Relaxed crystal structures

Ga2WN4 (R-3), relaxed in r2SCAN:
{"group": "R-3", "cell": {"a": 14.409, "c": 9.61}, "sites": [["W", "18f", 0.0177, 0.2103, 0.2501], ["Ga", "18f", 0.0192, 0.2136, 0.583], ["Ga", "18f", 0.0196, 0.2132, 0.9169], ["N", "18f", 0.0873, 0.2088, 0.0878], ["N", "18f", 0.0871, 0.2092, 0.4124], ["N", "18f", 0.0934, 0.2133, 0.7493], ["N", "18f", -0.0001, 0.33, 0.2498]]}

Ga2MoN4 (R-3), relaxed in r2SCAN:
{"group": "R-3", "cell": {"a": 14.388, "c": 9.597}, "sites": [["Mo", "18f", 0.0176, 0.2097, 0.25], ["Ga", "18f", 0.0185, 0.2135, 0.5829], ["Ga", "18f", 0.0198, 0.2136, 0.9171], ["N", "18f", 0.0872, 0.2087, 0.0881], ["N", "18f", 0.0863, 0.2087, 0.4122], ["N", "18f", 0.0936, 0.2137, 0.7492], ["N", "18f", -0.0001, 0.3295, 0.2498]]}

YGaN2 (I-42d), relaxed in r2SCAN:
{"group": "I-42d", "cell": {"a": 5.453, "c": 7.137}, "sites": [["Ga", "4a", 0, 0, 0], ["Y", "4b", 0, 0, 0.5], ["N", "8d", 0.201, 0.25, 0.125]]}

YGaN2 (Fdd2), relaxed in r2SCAN:
{"group": "Fdd2", "cell": {"a": 7.161, "b": 8.203, "c": 7.105}, "sites": [["Ga", "8a", 0, 0, 0], ["Y", "8a", 0, 0, 0.4715], ["N", "16b", 0.2274, 0.0237, 0.1565]]}

LaGaN2 (P21/c), relaxed in r2SCAN:
{"group": "P2_1/c", "cell": {"a": 5.742, "b": 7.566, "c": 5.999, "beta": 110.69}, "sites": [["La", "4e", 0.1644, 0.0886, 0.3102], ["Ga", "4e", 0.398, 0.6466, 0.4016], ["N", "4e", 0.3076, 0.662, 0.0614], ["N", "4e", 0.2427, 0.0851, 0.9379]]}

LaGaN2 (Pbca), relaxed in r2SCAN:
{"group": "Pbca", "cell": {"a": 5.428, "b": 10.715, "c": 16.202}, "sites": [["La", "8c", 0.7561, 0.0142, 0.0632], ["La", "8c", 0.8488, 0.2746, 0.186], ["Ga", "8c", 0.2354, 0.0178, 0.189], ["Ga", "8c", 0.3119, 0.2698, 0.0638], ["N", "8c", 0.6578, 0.2946, 0.0374], ["N", "8c", 0.1526, 0.4382, 0.0855], ["N", "8c", 0.3874, 0.9688, 0.2933], ["N", "8c", 0.283, 0.1966, 0.1733]]}

YGaN2 (Pbca), relaxed in r2SCAN:
{"group": "Pbca", "cell": {"a": 5.046, "b": 10.059, "c": 16.489}, "sites": [["Y", "8c", 0.7395, -0.0033, 0.063], ["Y", "8c", 0.7794, 0.2541, 0.1879], ["Ga", "8c", 0.2004, 0.0222, 0.1875], ["Ga", "8c", 0.303, 0.2749, 0.0624], ["N", "8c", 0.6942, 0.2575, 0.0511], ["N", "8c", 0.2292, 0.4691, 0.0746], ["N", "8c", 0.3116, 0.9894, 0.3002], ["N", "8c", 0.2403, 0.2183, 0.1754]]}

AcGaN2 (P21/c), relaxed in r2SCAN:
{"group": "P2_1/c", "cell": {"a": 5.877, "b": 7.82, "c": 6.054, "beta": 110.79}, "sites": [["Ac", "4e", 0.167, 0.088, 0.3159], ["Ga", "4e", 0.4009, 0.6449, 0.4084], ["N", "4e", 0.3176, 0.6689, 0.0705], ["N", "4e", 0.2464, 0.0809, 0.9314]]}

AcGaN2 (P3121), relaxed in r2SCAN:
{"group": "P3_121", "cell": {"a": 5.816, "c": 6.652}, "sites": [["Ga", "3a", 0.4196, 0, "1/3"], ["Ac", "3b", 0.3448, 0, "5/6"], ["N", "6c", 0.4188, 0.2981, 0.2129]]}

LaGaN2 (P3121), relaxed in r2SCAN:
{"group": "P3_121", "cell": {"a": 5.678, "c": 6.532}, "sites": [["Ga", "3a", 0.4147, 0, "1/3"], ["La", "3b", 0.3473, 0, "5/6"], ["N", "6c", 0.4135, 0.3085, 0.2202]]}

LaGaN2 (P3121), relaxed in HSEsol:
{"group": "P3_121", "cell": {"a": 5.629, "c": 6.466}, "sites": [["Ga", "3a", 0.4146, 0, "1/3"], ["La", "3b", 0.3478, 0, "5/6"], ["N", "6c", 0.4134, 0.309, 0.2202]]}

LaGaN2 (Pbca), relaxed in r2SCAN:
{"group": "Pbca", "cell": {"a": 11.01, "b": 7.75, "c": 5.839}, "sites": [["La", "8c", 0.8391, 0.089, 0.4459], ["Ga", "8c", 0.9521, 0.6419, 0.4282], ["N", "8c", 0.9259, 0.6581, 0.1059], ["N", "8c", 0.8691, 0.0731, 0.0282]]}

LaGaN2 (Pmmn), relaxed in r2SCAN:
{"group": "Pmmn", "origin": 2, "cell": {"a": 3.544, "b": 4.128, "c": 7.52}, "sites": [["La", "2a", 0.25, 0.25, 0.1723], ["Ga", "2a", 0.25, 0.25, 0.5913], ["N", "2a", 0.25, 0.25, 0.855], ["N", "2b", 0.25, 0.75, 0.5482]]}
